Relaxed structures: P4/mmm TaRu(101) on P63/mmc Sc2O2S(0001)

4 cells of TaRu(101) on 5 of Sc2O2S(0001), with [010] along [1-100]; the film is strained by +0.4% and −3.0% in the plane and +1.5% along its normal. The learned potential PET-MAD placed the film on the substrate, for up to three pairs of terminations. DFT then relaxed up to 6 Å on each side of the interface, with the rest of the substrate held and the rest of the film rigid, and the same atoms of each slab alone.

The interface (30 O, 24 Ru, 15 S, 30 Sc and 24 Ta atoms), relaxed in r2SCAN+rVV10:
123
Lattice="0 6.1096 0 -8.8185 -3.0548 0 0 0 44.8" pbc="T T F"
O -5.294 -1.017 6.931
O -7.058 2.037 6.931
O -3.53 2.038 6.931
O -0.003 2.038 6.931
O -1.766 5.092 6.931
Sc -7.059 -2.037 7.507
Sc -5.295 1.018 7.507
Sc -1.768 1.018 7.507
Sc -3.532 4.072 7.507
Sc -0.004 4.072 7.507
S -7.059 -0.001 9.29
S -3.531 -0.001 9.29
S -0.004 -0.001 9.29
S -5.295 3.054 9.29
S -1.768 3.054 9.29
Sc -7.058 -2.038 11.079
Sc -5.295 1.016 11.079
Sc -1.767 1.016 11.079
Sc -3.531 4.071 11.079
Sc -0.003 4.071 11.079
O -5.295 -1.019 11.594
O -7.059 2.036 11.594
O -3.532 2.036 11.594
O -0.004 2.036 11.594
O -1.768 5.091 11.594
O -7.055 -2.037 13.225
O -5.291 1.018 13.225
O -1.764 1.018 13.225
O -3.527 4.073 13.225
O 0 4.073 13.225
Sc -5.291 -1.018 13.748
Sc -7.055 2.036 13.748
Sc -3.527 2.036 13.748
Sc 0 2.036 13.748
Sc -1.764 5.091 13.748
S -7.055 0 15.541
S -3.527 0 15.541
S 0 0 15.541
S -5.291 3.055 15.541
S -1.764 3.055 15.541
Sc -5.291 -1.018 17.334
Sc -7.055 2.036 17.334
Sc -3.527 2.036 17.334
Sc 0 2.036 17.334
Sc -1.764 5.091 17.334
O -7.055 -2.037 17.857
O -5.291 1.018 17.857
O -1.764 1.018 17.857
O -3.527 4.073 17.857
O 0 4.073 17.857
O -8.802 -1.03 19.496
O -5.316 -0.994 19.481
O -7.073 2.025 19.495
O -3.527 2.014 19.465
O -1.74 5.115 19.482
Sc -7.034 -2.049 20.012
Sc -5.294 1.037 19.986
Sc -1.761 1.035 19.986
Sc -3.529 4.056 20.006
Sc -0.021 4.061 20.011
S -3.531 -0.089 21.741
S -5.293 3.092 21.73
S -1.764 3.092 21.733
S -7.111 0.009 21.912
S -8.767 3.063 21.911
Sc -5.174 0.973 23.422
Sc -1.89 0.971 23.418
Sc -7.14 -2 23.718
Sc -8.759 1.045 23.7
Sc -3.536 3.995 23.801
O -3.53 2 23.89
O -5.382 -0.987 24.205
O -1.686 5.123 24.202
O -6.47 2.274 24.267
O -0.577 2.257 24.265
Ta -5.649 -0.804 26.232
Ta -1.194 2.248 26.217
Ta -5.867 2.25 26.217
Ta -1.413 5.303 26.228
Ru -7.944 -2.319 26.646
Ru -7.938 0.738 26.644
Ru -3.532 0.79 26.613
Ru -3.532 3.761 26.652
Ta -3.531 -0.78 28.643
Ta -7.937 -0.79 28.7
Ru -5.747 0.74 28.707
Ru -1.323 0.741 28.704
Ta -7.948 2.264 28.702
Ta -3.532 2.257 28.687
Ru -5.745 3.794 28.72
Ru -1.329 3.793 28.719
Ru -7.924 -2.321 30.876
Ru -7.917 0.734 30.878
Ru -3.512 0.735 30.858
Ru -3.511 3.793 30.86
Ta -5.684 -0.789 31.038
Ta -5.687 2.269 31.04
Ta -1.289 2.267 31.042
Ta -1.292 5.322 31.042
Ta -7.422 -0.787 33.306
Ta -3.013 -0.787 33.306
Ru -5.217 0.741 33.306
Ru -0.808 0.741 33.306
Ta -7.422 2.268 33.306
Ta -3.013 2.268 33.306
Ru -5.217 3.795 33.306
Ru -0.808 3.795 33.306
Ru -7.362 -2.312 35.605
Ta -5.164 -0.786 35.597
Ru -7.362 0.743 35.605
Ru -2.953 0.743 35.605
Ta -5.164 2.268 35.597
Ta -0.754 2.268 35.597
Ru -2.953 3.798 35.605
Ta -0.754 5.323 35.597
Ru -5.159 0.743 37.67
Ru -0.75 0.743 37.67
Ru -5.159 3.798 37.67
Ru -0.75 3.798 37.67
Ta -7.372 -0.785 37.917
Ta -2.962 -0.785 37.917
Ta -7.372 2.269 37.917
Ta -2.962 2.269 37.917

The strained slab of P4/mmm TaRu(101) alone (24 Ru and 24 Ta atoms), relaxed in r2SCAN+rVV10:
48
Lattice="0 6.1096 0 -8.8185 -3.0548 0 0 0 25.6" pbc="T T F"
Ta -6.224 -0.743 6.98
Ta -6.224 2.311 6.98
Ta -1.814 2.311 6.98
Ta -1.814 5.366 6.98
Ru -8.426 -2.274 7.24
Ru -8.426 0.78 7.24
Ru -4.016 0.78 7.24
Ru -4.016 3.835 7.24
Ta -8.437 -0.747 9.304
Ta -4.028 -0.747 9.304
Ru -6.235 0.779 9.306
Ru -1.826 0.779 9.306
Ta -8.437 2.308 9.304
Ta -4.028 2.308 9.304
Ru -6.235 3.833 9.306
Ru -1.826 3.833 9.306
Ru -8.396 -2.28 11.476
Ru -8.396 0.774 11.476
Ru -3.987 0.774 11.476
Ru -3.987 3.829 11.476
Ta -6.169 -0.745 11.689
Ta -6.169 2.309 11.689
Ta -1.759 2.309 11.689
Ta -1.759 5.364 11.689
Ta -7.876 -0.758 13.932
Ta -3.467 -0.758 13.932
Ru -5.672 0.77 13.932
Ru -1.262 0.77 13.932
Ta -7.876 2.297 13.932
Ta -3.467 2.297 13.932
Ru -5.672 3.825 13.932
Ru -1.262 3.825 13.932
Ru -7.816 -2.283 16.232
Ta -5.618 -0.757 16.223
Ru -7.816 0.772 16.232
Ru -3.407 0.772 16.232
Ta -5.618 2.298 16.223
Ta -1.209 2.298 16.223
Ru -3.407 3.827 16.232
Ta -1.209 5.352 16.223
Ru -5.613 0.772 18.296
Ru -1.204 0.772 18.296
Ru -5.613 3.827 18.296
Ru -1.204 3.827 18.296
Ta -7.826 -0.756 18.543
Ta -3.417 -0.756 18.543
Ta -7.826 2.298 18.543
Ta -3.417 2.298 18.543
